Relaxed surfaces of Mn4Al2B4O12Pt (I-42m)

Miller indices refer to the conventional cell with roughly a = 8.2 Å, c = 8.0 Å. A slab's termination, or an adsorbate's site, needn't be the most stable one. Unless it was free, the lattice is the bulk crystal's, which may come from another functional.

A (001) slab (8 Al, 16 B, 16 Mn, 48 O and 4 Pt atoms, net moment 1.4 μB), relaxed in r2SCAN+U with the first 40 atoms held:
92
Lattice="8.1875 0 0 0 8.2323 0 0 0 29.7225" pbc="T T F"
Mn 6.709 1.51 11.445
Mn 1.479 6.722 11.445
Al 4.094 0 12.027
Al 0 4.116 12.039
Mn 2.615 2.606 12.621
Mn 5.573 5.626 12.621
O 2.719 0.567 12.946
O 0.567 2.734 12.948
O 7.621 5.498 12.948
O 5.468 7.665 12.946
O 7.116 1.077 13.418
O 1.071 7.156 13.418
B 1.876 0 14.022
B 6.311 0 14.022
B 0 1.887 14.022
Pt 4.094 4.116 14.022
B 0 6.345 14.022
O 1.071 1.077 14.627
O 7.116 7.156 14.627
O 5.468 0.567 15.098
O 7.621 2.734 15.096
O 0.567 5.498 15.096
O 2.719 7.665 15.098
Mn 5.573 2.606 15.423
Mn 2.615 5.626 15.423
Al 4.094 0 16.017
Al 0 4.116 16.005
Mn 1.479 1.51 16.599
Mn 6.709 6.722 16.599
O 3.527 1.382 16.926
O 1.374 3.549 16.924
O 6.813 4.684 16.924
O 4.66 6.85 16.926
O 5.165 3.04 17.396
O 3.022 5.193 17.396
Pt 0 0 18
B 4.094 2.229 18
B 2.218 4.116 18
B 5.97 4.116 18
B 4.094 6.003 18
O 5.639 0.209 7.413
O 0.013 2.473 7.441
O 0.211 5.656 7.384
O 2.45 0.021 7.455
Al 0.051 4.105 8.149
Al 4.078 0.051 8.166
Mn 6.607 1.651 8.206
Mn 1.636 6.644 8.199
Mn 6.635 6.669 8.238
Mn 1.662 1.68 8.34
O 6.813 4.645 9.043
O 4.615 6.85 9.047
O 3.48 1.441 9.128
O 1.436 3.5 9.116
O 5.263 2.938 9.456
O 2.919 5.29 9.457
Pt 0.042 0.038 9.768
B 4.137 2.283 10.108
B 5.964 4.092 10.051
B 2.269 4.158 10.104
B 4.065 5.996 10.052
O 3.164 3.182 10.745
O 5.096 5.125 10.667
O 4.676 1.409 11.202
O 6.792 3.54 11.194
O 1.396 4.697 11.197
O 3.516 6.827 11.196
O 3.035 3.046 18.616
O 5.159 5.179 18.615
Mn 6.64 1.576 19.029
O 4.63 1.386 19.096
O 6.813 3.58 19.098
O 1.399 4.643 19.111
Mn 1.544 6.659 19.066
O 3.569 6.822 19.111
Al 0.012 4.105 19.986
Al 4.105 8.221 19.967
Mn 2.922 2.903 20.694
Mn 5.284 5.311 20.694
O 2.807 0.525 21.015
O 0.569 2.763 20.971
O 7.673 5.414 21.026
O 5.441 7.656 20.955
O 6.977 1.212 21.312
O 1.278 6.956 21.403
B 1.712 0.042 21.631
B 0.092 1.667 21.588
B 8.149 6.515 21.635
B 6.53 8.139 21.582
O 0.928 0.903 22.356
Pt 4.142 4.069 22.422
O 7.288 7.303 22.355

A (310) slab (16 Al, 32 B, 32 Mn, 96 O and 8 Pt atoms), relaxed in r2SCAN+U with the first 74 atoms held:
184
Lattice="7.9559 0 0 0 26.0187 0 0 0 24.642" pbc="T T F"
O 3.374 3.935 10.409
Mn 2.577 8.739 10.442
O 7.352 16.945 10.409
Mn 6.555 21.749 10.442
B 0 7.181 10.54
B 3.978 20.191 10.54
Mn 1.401 4.475 10.659
Mn 5.379 17.484 10.659
O 6.882 10.188 10.923
O 2.904 23.198 10.923
O 0.604 8.456 10.965
Al 1.983 11.679 11.026
Al 5.973 11.679 11.026
O 4.582 21.466 10.965
Al 1.995 24.688 11.026
Al 5.961 24.688 11.026
O 2.904 0.16 11.129
O 4.582 1.892 11.086
O 6.882 13.169 11.129
O 0.604 14.901 11.086
Mn 5.379 5.873 11.392
Mn 1.401 18.882 11.392
B 3.978 3.167 11.511
B 0 16.176 11.511
Mn 6.555 1.609 11.609
O 7.352 6.413 11.643
Mn 2.577 14.618 11.609
O 3.374 19.422 11.643
B 0 9.563 11.727
B 3.978 22.572 11.727
O 1.074 10.545 11.999
O 5.052 23.554 11.999
O 5.054 3.971 12.133
O 1.076 16.98 12.133
O 2.902 12.65 12.152
O 6.88 25.659 12.152
Pt 3.978 7.772 12.321
Pt 0 20.781 12.321
O 2.902 2.894 12.49
O 5.054 11.573 12.509
O 6.88 15.903 12.49
O 1.076 24.582 12.509
O 1.074 4.998 12.643
O 5.052 18.008 12.643
B 0 5.981 12.915
B 3.978 18.99 12.915
Mn 2.577 0.925 13.033
O 7.352 9.131 12.999
Mn 6.555 13.935 13.033
O 3.374 22.14 12.999
B 3.978 12.377 13.131
B 0 25.386 13.131
Mn 5.379 9.67 13.25
Mn 1.401 22.679 13.25
O 6.882 2.374 13.513
O 2.904 15.384 13.513
O 0.604 0.642 13.556
Al 1.983 3.865 13.616
Al 5.973 3.865 13.616
O 4.582 13.652 13.556
Al 1.995 16.874 13.616
Al 5.961 16.874 13.616
O 6.882 5.355 13.719
O 0.604 7.087 13.677
O 2.904 18.364 13.719
O 4.582 20.096 13.677
Mn 1.401 11.068 13.983
Mn 5.379 24.078 13.983
B 0 8.362 14.102
B 3.978 21.371 14.102
Mn 2.577 6.804 14.2
O 3.374 11.608 14.233
Mn 6.555 19.813 14.2
O 7.352 24.617 14.233
Pt 3.377 24.142 7.06
O 0.978 14.229 7.306
O 0.918 20.371 7.523
O 5.393 1.325 7.713
O 7.887 6.073 7.65
O 5.056 7.54 7.7
O 3.68 18.66 7.809
O 3.738 12.085 7.909
O 7.509 24.744 7.852
B 3.967 8.28 8.027
B 7.88 21.167 8.023
Mn 5.506 25.317 7.988
Mn 1.552 25.671 7.976
B 0.242 14.934 8.16
O 6.55 20.755 8.203
B 4.316 1.923 8.294
O 4.44 3.303 8.285
Al 1.587 6.302 8.32
O 2.676 7.904 8.301
O 4.355 9.668 8.282
Mn 2.322 13.324 8.336
O 0.516 16.279 8.304
Mn 2.601 16.888 8.303
Al 5.54 19.238 8.326
O 2.83 5.103 8.42
Al 6.286 6.385 8.353
O 6.712 17.952 8.409
Al 2.175 19.548 8.38
Mn 5.393 13.319 8.527
O 0.344 22.404 8.532
Mn 6.519 2.926 8.611
B 3.969 11.001 8.851
Mn 2.536 22.641 8.939
B 7.835 23.876 8.912
O 3.36 1.234 9.03
O 7.272 14.266 9.034
B 3.892 4.439 9.076
B 7.835 17.404 9.069
Mn 6.158 9.272 9.229
O 5.222 5.26 9.31
O 1.191 18.265 9.281
O 5.265 11.5 9.474
O 6.841 7.482 9.647
Pt 4.071 15.289 9.596
O 2.889 20.552 9.597
O 1.09 24.444 9.569
Pt 0.501 2.133 9.879
O 2.94 10.767 9.873
O 6.777 23.653 9.89
O 1.113 6.435 10.013
O 1.086 12.857 10.041
O 5.051 19.373 9.999
O 5.04 25.809 10.061
B 3.96 0.745 10.329
B 7.937 13.783 10.338
B 7.938 1.789 14.313
B 3.959 14.769 14.304
O 1.062 2.744 14.581
O 1.073 9.18 14.643
O 5.064 15.696 14.601
O 5.091 22.117 14.629
Pt 4.479 0.401 14.763
O 2.799 4.9 14.752
O 6.918 17.785 14.769
O 6.867 8.001 15.045
Pt 0.093 13.264 15.046
O 2.863 21.071 14.995
O 5.068 4.108 15.073
O 1.287 17.052 15.168
O 1.244 23.293 15.332
O 5.169 10.288 15.361
Mn 2.18 19.28 15.413
O 7.338 1.3 15.612
B 3.857 11.148 15.573
O 3.294 14.287 15.608
B 7.87 24.114 15.566
B 3.857 4.677 15.73
Mn 6.514 5.912 15.703
B 7.947 17.552 15.791
Mn 2.541 25.627 16.031
O 4.322 6.148 16.11
Mn 1.415 15.233 16.115
O 2.734 10.6 16.234
O 6.808 23.45 16.222
B 0.338 0.611 16.348
Al 6.153 9.005 16.262
Al 1.562 9.315 16.316
Mn 6.579 11.664 16.339
O 4.494 12.274 16.338
Mn 6.3 15.229 16.306
O 6.654 20.649 16.341
Al 2.308 22.167 16.289
Al 5.565 22.251 16.322
O 2.572 7.797 16.439
O 0.377 18.885 16.361
O 0.462 25.25 16.357
B 4.22 13.619 16.482
B 3.902 7.385 16.619
B 7.945 20.272 16.615
Mn 5.53 2.881 16.667
Mn 1.528 3.236 16.654
O 7.716 16.468 16.733
O 3.531 3.809 16.79
O 7.658 9.892 16.833
O 1.415 1.209 16.929
O 1.078 21.012 16.942
O 3.909 22.479 16.992
O 4.896 8.182 17.119
O 4.956 14.324 17.336
Pt 7.355 4.41 17.582

A (110) slab (8 Al, 16 B, 16 Mn, 48 O and 4 Pt atoms), relaxed in r2SCAN+U with the first 40 atoms held:
92
Lattice="7.9559 0 0 0 11.6106 0 0 0 24.5763" pbc="T T F"
Al 1.983 2.887 10.059
Al 5.973 2.887 10.059
Al 1.995 8.692 10.059
Al 5.961 8.692 10.059
O 6.882 1.507 10.632
O 2.902 4.258 10.633
O 2.904 7.312 10.632
O 6.88 10.064 10.633
Mn 6.555 5.801 10.848
Mn 2.577 11.606 10.848
O 1.074 2.306 11.435
O 5.054 3.454 11.433
O 4.582 5.781 11.443
O 5.052 8.112 11.435
O 1.076 9.259 11.433
O 0.604 11.587 11.443
B 0 1.306 11.631
B 3.978 4.451 11.631
B 3.978 7.111 11.631
B 0 10.256 11.631
Mn 5.379 2.082 12.945
Mn 1.401 7.887 12.945
O 7.352 1.487 12.962
Mn 1.401 3.66 12.977
O 3.374 4.255 12.961
Pt 0 5.774 12.961
O 3.374 7.292 12.962
Mn 5.379 9.465 12.977
O 7.352 10.06 12.961
Pt 3.978 11.579 12.961
B 0 1.291 14.291
B 3.978 4.436 14.292
B 3.978 7.096 14.291
B 0 10.241 14.292
O 1.076 2.288 14.489
O 5.052 3.436 14.487
O 4.582 5.766 14.48
O 5.054 8.094 14.489
O 1.074 9.241 14.487
O 0.604 11.571 14.48
Pt 3.929 5.657 7.001
Pt 7.907 11.462 7.001
O 3.539 2.012 7.17
Mn 5.142 3.448 7.213
O 7.517 7.818 7.17
Mn 1.164 9.254 7.213
O 6.991 3.916 7.305
O 3.013 9.721 7.305
Mn 1.523 1.823 7.37
Mn 5.501 7.628 7.37
B 3.974 1.331 8.381
B 7.783 4.346 8.411
O 0.445 5.728 8.371
B 7.952 7.136 8.381
B 3.805 10.152 8.411
O 4.423 11.534 8.371
O 1.042 3.417 8.644
O 5.02 9.222 8.644
O 5.187 2.103 8.756
O 1.209 7.909 8.756
Mn 2.453 5.798 9.123
Mn 6.431 11.603 9.123
O 2.881 1.489 9.45
O 6.859 7.294 9.45
O 6.955 4.263 9.664
O 2.977 10.068 9.664
Mn 6.515 5.744 14.907
Mn 2.537 11.549 14.907
O 6.904 1.494 15.323
O 2.926 4.223 15.322
O 2.926 7.299 15.323
O 6.904 10.028 15.322
Al 2.014 2.826 15.876
Al 5.985 2.885 15.873
Al 5.992 8.631 15.876
Al 2.007 8.69 15.873
O 2.914 1.397 16.404
O 6.894 4.308 16.407
O 6.892 7.202 16.404
O 2.916 10.113 16.407
Mn 2.949 5.762 16.749
Mn 6.927 11.568 16.749
B 4.165 1.246 16.94
B 0.189 4.46 16.942
B 0.187 7.051 16.94
B 4.167 10.266 16.942
O 5.004 2.264 17.157
O 1.031 3.445 17.16
O 0.694 5.757 17.161
O 1.026 8.069 17.157
O 5.009 9.25 17.16
O 4.672 11.562 17.161

A (112) slab (16 Al, 32 B, 32 Mn, 96 O and 8 Pt atoms), relaxed in r2SCAN+U with the first 72 atoms held:
184
Lattice="11.6106 0 0 -0.0634 14.0747 0 0 0 27.4086" pbc="T T F"
O 4.287 4.155 11.456
O 7.324 4.156 11.456
O 4.255 11.193 11.456
O 7.292 11.193 11.456
O 5.797 6.092 11.595
O 5.766 13.129 11.595
Al 2.919 0.975 11.95
Al 2.887 8.013 11.95
Al 8.724 0.982 11.959
Mn 0.028 1.962 11.993
Pt 0 4.497 11.955
O 3.467 6.363 11.978
O 8.125 6.366 11.978
Al 8.692 8.019 11.959
Mn -0.004 8.999 11.993
Pt -0.032 11.535 11.955
O 3.436 13.4 11.978
O 8.094 13.403 11.978
O 4.29 1.969 12.383
O 7.344 1.968 12.386
O 4.258 9.006 12.383
O 7.312 9.006 12.386
B 4.482 3.4 12.706
B 7.143 3.4 12.707
B 4.451 10.437 12.706
B 7.111 10.437 12.707
Mn 5.809 0.66 12.885
Mn 5.778 7.697 12.885
O 1.547 1.021 13.032
O 10.103 1.023 13.033
O 1.515 8.058 13.032
O 10.072 8.061 13.033
Mn 2.113 5.276 13.12
Mn 9.497 5.303 13.101
Mn 2.082 12.313 13.12
Mn 9.465 12.34 13.101
O 5.813 3.586 13.312
O 5.781 10.623 13.312
O 3.485 3.845 13.706
O 8.143 3.845 13.703
O 3.454 10.882 13.706
O 8.112 10.883 13.703
B 1.355 0.806 14.484
B 10.304 0.806 14.484
B 1.323 7.843 14.484
B 10.273 7.843 14.484
O 1.519 6.405 14.737
O 10.092 6.404 14.738
O 1.487 13.442 14.737
O 10.06 13.441 14.738
O 0.024 1.303 14.876
O -0.008 8.34 14.876
Al 2.919 3.23 15.241
Al 8.724 3.224 15.231
Pt 5.805 6.746 15.236
Al 2.887 10.268 15.241
Al 8.692 10.261 15.231
Pt 5.774 13.783 15.236
O 2.352 1.577 15.26
O 9.304 1.574 15.259
Mn 5.833 4.21 15.275
O 2.32 8.614 15.26
O 9.273 8.612 15.259
Mn 5.801 11.248 15.275
O 1.539 4.217 15.667
O 10.095 4.217 15.665
O 1.507 11.254 15.667
O 10.064 11.254 15.665
B 1.338 5.648 15.988
B 10.288 5.649 15.988
B 1.306 12.686 15.988
B 10.256 12.686 15.988
O 7.372 6.424 7.3
O 7.34 13.461 7.3
Pt 5.814 2.196 8.236
Pt 5.783 9.233 8.236
O 1.324 2.005 8.3
O 10.175 2.101 8.302
O 1.292 9.042 8.3
O 10.143 9.138 8.302
B 10.308 3.427 8.373
O 0.001 4.03 8.398
B 10.276 10.465 8.373
O -0.031 11.068 8.398
B 1.219 3.327 8.456
O 9.252 4.264 8.536
Al 8.496 5.911 8.464
Mn 5.928 6.7 8.532
B 1.187 10.364 8.456
O 9.22 11.302 8.536
Al 8.465 12.949 8.464
Mn 5.896 13.737 8.532
O 2.317 11.106 8.75
O 2.348 4.069 8.75
O 1.48 6.763 9.033
O 9.88 6.869 9.002
O 1.448 13.8 9.033
O 9.848 13.907 9.002
Al 2.756 5.681 9.131
Al 2.724 12.718 9.131
B 1.302 1.137 9.444
B 10.175 1.197 9.415
B 1.271 8.174 9.444
B 10.143 8.235 9.415
Mn 7.69 3.04 9.711
Mn 11.356 5.768 9.743
O 4.323 5.854 9.728
Mn 7.658 10.077 9.711
Mn 11.324 12.805 9.743
O 4.291 12.891 9.728
Mn 4.038 2.819 9.794
O 7.331 5.758 9.791
Mn 4.006 9.856 9.794
O 7.299 12.795 9.791
O 11.573 1.148 10.118
O 11.541 8.185 10.118
O 2.341 1.559 10.411
O 9.24 1.682 10.438
O 2.31 8.597 10.411
O 9.208 8.72 10.438
B 4.514 5.592 11.221
B 7.147 5.582 11.185
B 4.482 12.629 11.221
B 7.116 12.62 11.185
Mn 0.015 2.882 16.221
Mn -0.017 9.92 16.221
Mn 7.968 0.474 16.308
O 7.344 3.165 16.293
O 4.311 3.325 16.297
Mn 7.936 7.511 16.308
O 7.313 10.202 16.293
O 4.279 10.362 16.297
Mn 3.707 0.511 16.423
Mn 3.675 7.549 16.423
O -0.008 5.834 16.611
O -0.039 12.871 16.611
O 2.323 6.106 16.969
O 9.225 6.077 16.956
O 2.292 13.143 16.969
O 9.193 13.115 16.956
B 4.533 3.076 17.738
B 4.501 10.114 17.738
B 7.206 3.004 17.755
B 7.174 10.041 17.755
O 4.27 1.676 17.977
O 4.239 8.714 17.977
O 7.394 1.529 18.052
O 5.909 3.508 18.147
O 7.362 8.566 18.052
O 5.878 10.545 18.147
Pt 0.288 1.757 18.525
O 8.23 3.732 18.477
O 3.712 3.977 18.549
Al 8.663 5.448 18.492
Al 2.784 5.473 18.532
Pt 0.256 8.794 18.525
O 8.198 10.769 18.477
O 3.68 11.014 18.549
Al 2.752 12.511 18.532
Al 8.632 12.485 18.492
Mn 0.003 6.14 18.733
Mn -0.028 13.177 18.733
B 6.775 0.704 18.978
O 7.237 6.405 18.973
B 6.743 7.741 18.978
O 7.206 13.443 18.973
O 4.031 6.577 19.063
O 3.999 13.614 19.063
Mn 5.52 5.217 19.188
Mn 5.489 12.255 19.188
Mn 10.104 3.241 19.297
Mn 10.073 10.279 19.297
B 4.306 1.026 19.367
B 4.274 8.063 19.367
O 1.442 4.932 19.474
O 10.026 5.24 19.534
O 1.41 11.969 19.474
O 9.995 12.277 19.534
O 5.763 1.03 19.784
Mn 2.197 3.003 19.781
O 5.731 8.067 19.784
Mn 2.166 10.04 19.781
O 3.401 1.597 20.239
O 3.37 8.634 20.239

A (301) slab (16 Al, 32 B, 32 Mn, 96 O and 8 Pt atoms), relaxed in r2SCAN+U with the first 66 atoms held:
184
Lattice="8.2323 0 0 0 25.2331 0 0 0 24.4537" pbc="T T F"
O 0.567 5.663 10.267
O 4.684 18.279 10.267
Mn 2.606 5.937 10.472
Mn 6.722 18.553 10.472
Al 0 10.73 10.553
Al 4.116 23.346 10.553
B 0 4.371 10.716
O 3.04 7.935 10.726
B 4.116 16.988 10.716
O 7.156 20.551 10.726
O 1.382 9.686 10.794
O 5.498 22.302 10.794
O 5.193 9.078 11.119
O 1.077 21.694 11.119
Pt 0 0 11.2
Pt 4.116 12.617 11.2
O 1.077 3.539 11.281
O 5.193 16.155 11.281
O 5.498 2.931 11.606
O 1.382 15.547 11.606
O 7.156 4.682 11.673
B 4.116 8.245 11.684
O 3.04 17.299 11.673
B 0 20.862 11.684
Al 4.116 1.887 11.847
Al 0 14.504 11.847
Mn 6.722 6.68 11.928
Mn 2.606 19.296 11.928
O 4.684 6.954 12.132
Mn 5.626 10.811 12.144
O 0.567 19.57 12.132
Mn 1.51 23.428 12.144
O 7.665 11.153 12.151
O 3.549 23.77 12.151
O 2.734 4.962 12.303
O 6.85 17.579 12.303
B 1.887 3.763 12.491
B 6.345 3.763 12.491
B 2.229 16.379 12.491
B 6.003 16.379 12.491
O 2.734 2.563 12.678
O 6.85 15.18 12.678
O 4.684 0.572 12.849
O 3.549 8.989 12.83
Mn 1.51 9.331 12.837
O 0.567 13.188 12.849
O 7.665 21.605 12.83
Mn 5.626 21.947 12.837
Mn 6.722 0.846 13.053
Al 4.116 5.639 13.134
Mn 2.606 13.462 13.053
Al 0 18.255 13.134
O 7.156 2.843 13.308
B 0 11.897 13.298
O 3.04 15.46 13.308
B 4.116 24.513 13.298
O 5.498 4.595 13.375
O 1.382 17.211 13.375
O 1.077 3.987 13.7
O 5.193 16.603 13.7
Pt 0 7.525 13.781
Pt 4.116 20.142 13.781
O 1.077 11.064 13.863
O 5.193 23.681 13.863
O 5.498 10.456 14.188
O 1.382 23.073 14.188
O 0.921 3.383 7.202
O 5.037 16 7.202
O 6.381 3.132 7.344
O 2.265 15.748 7.344
O 7.045 0.822 7.673
B 1.288 2.257 7.654
O 2.929 13.439 7.673
B 5.404 14.874 7.654
B 6.236 1.854 7.81
B 2.12 14.471 7.81
Al 7.663 4.185 7.89
O 7.435 5.929 7.894
O 4.528 10.897 7.92
Al 3.547 16.801 7.89
O 3.319 18.546 7.894
O 0.412 23.513 7.92
O 1.758 1.241 8.234
O 5.874 13.858 8.235
Pt 3.734 4.893 8.439
Mn 5.445 6.65 8.406
Pt 7.85 17.51 8.439
Mn 1.329 19.266 8.406
B 4.169 9.715 8.496
B 0.053 22.332 8.496
O 5.078 1.743 8.688
O 5.093 8.699 8.697
O 0.962 14.36 8.688
O 0.977 21.316 8.697
Mn 2.761 11.835 8.834
Mn 6.877 24.452 8.834
O 2.905 9.715 8.998
Mn 5.772 11.875 9.046
O 7.021 22.332 8.999
Mn 1.656 24.492 9.045
O 1.324 7.96 9.062
O 5.44 20.576 9.062
Al 0.003 6.908 9.18
Al 4.119 19.524 9.18
B 4.448 0.784 9.429
O 0.605 12.062 9.426
B 0.332 13.4 9.429
O 4.721 24.679 9.426
O 7.665 3.635 9.573
O 3.549 16.251 9.573
Mn 5.515 3.728 9.722
O 6.776 10.164 9.731
Mn 1.398 16.344 9.722
O 2.66 22.78 9.731
O 6.783 7.663 9.93
B 2.13 8.772 9.901
B 5.993 8.898 9.906
O 2.667 20.279 9.93
B 6.246 21.389 9.901
B 1.876 21.515 9.906
O 3.504 1.266 10.32
O 7.621 13.882 10.32
Mn 1.472 1.833 10.472
Mn 5.588 14.45 10.472
B 8.221 3.277 14.233
O 7.172 12.212 14.245
B 4.105 15.894 14.233
O 3.055 24.828 14.245
Al 4.127 9.44 14.44
Al 0.011 22.057 14.44
Mn 2.718 1.618 14.653
Mn 6.835 14.234 14.653
O 3.718 6.028 14.771
O 7.835 18.644 14.771
O 0.598 1.927 14.884
O 2.661 12.54 14.923
O 4.714 14.543 14.884
O 6.778 25.156 14.923
B 1.867 11.262 15.083
B 6.306 11.303 15.096
B 2.19 23.92 15.096
B 5.983 23.878 15.083
O 2.729 10.118 15.253
O 6.845 22.734 15.253
O 7.624 3.914 15.42
O 3.508 16.53 15.42
Mn 5.592 4.383 15.552
O 4.601 8.237 15.556
Mn 1.476 16.999 15.552
O 0.485 20.853 15.556
Al 0.009 0.452 15.778
Mn 6.753 8.053 15.832
Al 4.125 13.068 15.778
Mn 2.637 20.67 15.832
B 4.346 6.831 15.931
O 7.069 10.339 15.899
O 5.508 12.13 15.926
B 0.23 19.448 15.931
O 2.953 22.956 15.899
O 1.392 24.747 15.926
Mn 2.345 5.129 16.007
Mn 6.461 17.746 16.007
O 5.64 6.293 16.265
O 0.983 11.443 16.256
O 1.524 18.909 16.265
O 5.099 24.06 16.256
B 0.106 10.328 16.395
B 4.223 22.945 16.395
Mn 5.499 1.13 16.545
Mn 1.383 13.747 16.545
Pt 3.668 2.821 16.644
Al 0.245 2.887 16.56
Mn 2.319 8.485 16.639
Pt 7.784 15.438 16.644
Al 4.361 15.504 16.56
Mn 6.435 21.102 16.639
O 3.239 6.787 16.908
O 0.484 9.135 16.909
O 7.355 19.403 16.908
O 4.6 21.751 16.909
O 7.575 1.454 17.078
O 1.641 3.667 17.145
O 3.458 14.071 17.078
O 5.757 16.284 17.145

A (110) slab (16 Al, 32 B, 32 Mn, 96 O and 8 Pt atoms), relaxed in r2SCAN+U with the first 68 atoms held:
184
Lattice="11.6106 0 0 0 15.9119 0 0 0 25.9225" pbc="T T F"
Mn 5.801 1.401 10.848
Mn 11.606 5.379 10.848
Mn 5.801 9.357 10.848
Mn 11.606 13.335 10.848
O 3.454 2.902 11.433
O 8.112 2.904 11.435
O 5.781 3.374 11.443
O 2.306 6.882 11.435
O 9.259 6.88 11.433
O 11.587 7.352 11.443
O 3.454 10.858 11.433
O 8.112 10.86 11.435
O 5.781 11.33 11.443
O 2.306 14.838 11.435
O 9.259 14.836 11.433
O 11.587 15.308 11.443
B 1.306 0 11.631
B 10.256 0 11.631
B 4.451 3.978 11.631
B 7.111 3.978 11.631
B 1.306 7.956 11.631
B 10.256 7.956 11.631
B 4.451 11.934 11.631
B 7.111 11.934 11.631
Mn 2.082 2.577 12.945
Mn 7.887 6.555 12.945
Mn 2.082 10.533 12.945
Mn 7.887 14.511 12.945
Pt 5.774 0 12.961
O 1.487 0.604 12.962
O 10.06 0.604 12.961
Mn 9.465 2.577 12.977
Pt 11.579 3.978 12.961
O 4.255 4.582 12.961
O 7.292 4.582 12.962
Mn 3.66 6.555 12.977
Pt 5.774 7.956 12.961
O 1.487 8.56 12.962
O 10.06 8.56 12.961
Mn 9.465 10.533 12.977
Pt 11.579 11.934 12.961
O 4.255 12.538 12.961
O 7.292 12.538 12.962
Mn 3.66 14.511 12.977
B 1.291 0 14.291
B 10.241 0 14.292
B 4.436 3.978 14.292
B 7.096 3.978 14.291
B 1.291 7.956 14.291
B 10.241 7.956 14.292
B 4.436 11.934 14.292
B 7.096 11.934 14.291
O 3.436 2.904 14.487
O 8.094 2.902 14.489
O 5.766 3.374 14.48
O 2.288 6.88 14.489
O 9.241 6.882 14.487
O 11.571 7.352 14.48
O 3.436 10.86 14.487
O 8.094 10.858 14.489
O 5.766 11.33 14.48
O 2.288 14.836 14.489
O 9.241 14.838 14.487
O 11.571 15.308 14.48
Mn 5.746 1.401 15.075
Mn 11.551 5.379 15.075
Mn 5.746 9.357 15.075
Mn 11.551 13.335 15.075
Pt 11.598 0.126 6.858
Pt 5.801 12.011 6.854
Mn 3.551 10.745 7.13
Mn 8.039 10.733 7.12
O 1.987 12.364 7.133
O 9.592 12.365 7.133
O 3.771 8.865 7.324
O 7.802 8.856 7.3
Mn 1.704 14.283 7.358
Mn 9.874 14.288 7.362
O 5.789 7.701 8.195
B 4.376 8.121 8.324
B 7.204 8.123 8.314
O 11.596 11.469 8.354
B 1.397 11.924 8.359
B 10.183 11.927 8.36
O 2.276 2.928 8.735
O 9.304 2.933 8.738
O 11.595 3.35 8.75
O 3.727 6.807 8.695
O 7.853 6.812 8.695
O 3.449 14.873 8.698
O 8.13 14.868 8.695
O 5.79 15.236 8.7
B 1.305 3.827 8.945
B 10.277 3.83 8.948
O 2.157 10.817 8.867
O 9.424 10.82 8.868
B 4.496 15.718 8.908
B 7.086 15.715 8.906
Mn 11.587 1.104 9.18
Mn 5.776 12.738 9.153
Mn 5.787 6.009 9.314
O 4.302 1.048 9.446
O 7.283 1.047 9.44
O 1.452 13.141 9.37
O 10.129 13.14 9.37
O 1.501 5.067 9.481
O 10.082 5.068 9.486
Mn 11.594 9.781 9.475
O 4.285 8.942 9.674
O 7.298 8.96 9.651
Al 2.906 1.986 10.039
Al 8.671 1.993 10.041
Al 2.955 6.035 9.993
Al 8.623 6.032 9.989
Al 2.914 9.872 10.085
Al 8.666 9.882 10.089
Al 2.87 13.884 10.074
Al 8.706 13.875 10.071
O 1.523 1.051 10.596
O 10.048 1.051 10.596
O 4.264 5.049 10.639
O 7.307 5.05 10.639
O 4.259 12.99 10.599
O 7.313 12.991 10.602
O 1.481 9.031 10.662
O 10.092 9.031 10.661
O 1.455 1.076 15.261
O 10.066 1.075 15.261
O 4.234 5.035 15.32
O 7.288 5.034 15.323
O 1.499 9.007 15.327
O 10.024 9.007 15.326
O 4.24 13.006 15.284
O 7.283 13.005 15.283
Al 2.881 1.926 15.834
Al 8.633 1.917 15.837
Al 8.677 5.928 15.849
Al 2.841 5.919 15.851
Al 2.876 9.949 15.881
Al 8.641 9.943 15.884
Al 2.924 13.987 15.934
Al 8.592 13.991 15.93
O 7.261 0.988 16.25
O 4.249 1.005 16.272
Mn 11.563 1.825 16.448
O 1.465 13.024 16.436
O 10.046 13.023 16.442
O 4.264 9.003 16.483
O 7.245 9.004 16.477
O 1.418 5.185 16.553
O 10.095 5.185 16.553
Mn 5.76 13.965 16.609
Mn 11.571 9.06 16.743
Mn 5.771 4.782 16.77
B 4.461 7.759 17.017
B 7.052 7.762 17.014
B 1.271 11.786 16.974
B 10.242 11.783 16.977
O 2.123 2.864 17.054
O 9.391 2.861 17.056
O 3.417 6.912 17.228
O 8.098 6.917 17.225
O 5.757 7.28 17.222
O 2.244 10.889 17.184
O 9.272 10.884 17.188
O 11.563 11.306 17.173
O 3.694 14.768 17.227
O 7.82 14.764 17.226
B 4.343 0.167 17.609
B 7.171 0.166 17.599
O 11.562 3.513 17.569
B 1.364 3.971 17.563
B 10.15 3.968 17.564
O 5.758 15.657 17.728
O 3.744 0.901 18.622
O 7.776 0.909 18.6
Mn 1.673 6.332 18.56
Mn 9.843 6.327 18.565
Mn 3.509 2.778 18.802
Mn 7.996 2.789 18.793
O 1.955 4.41 18.789
O 9.56 4.408 18.789
Pt 5.747 4.055 19.069
Pt 11.56 8.082 19.064
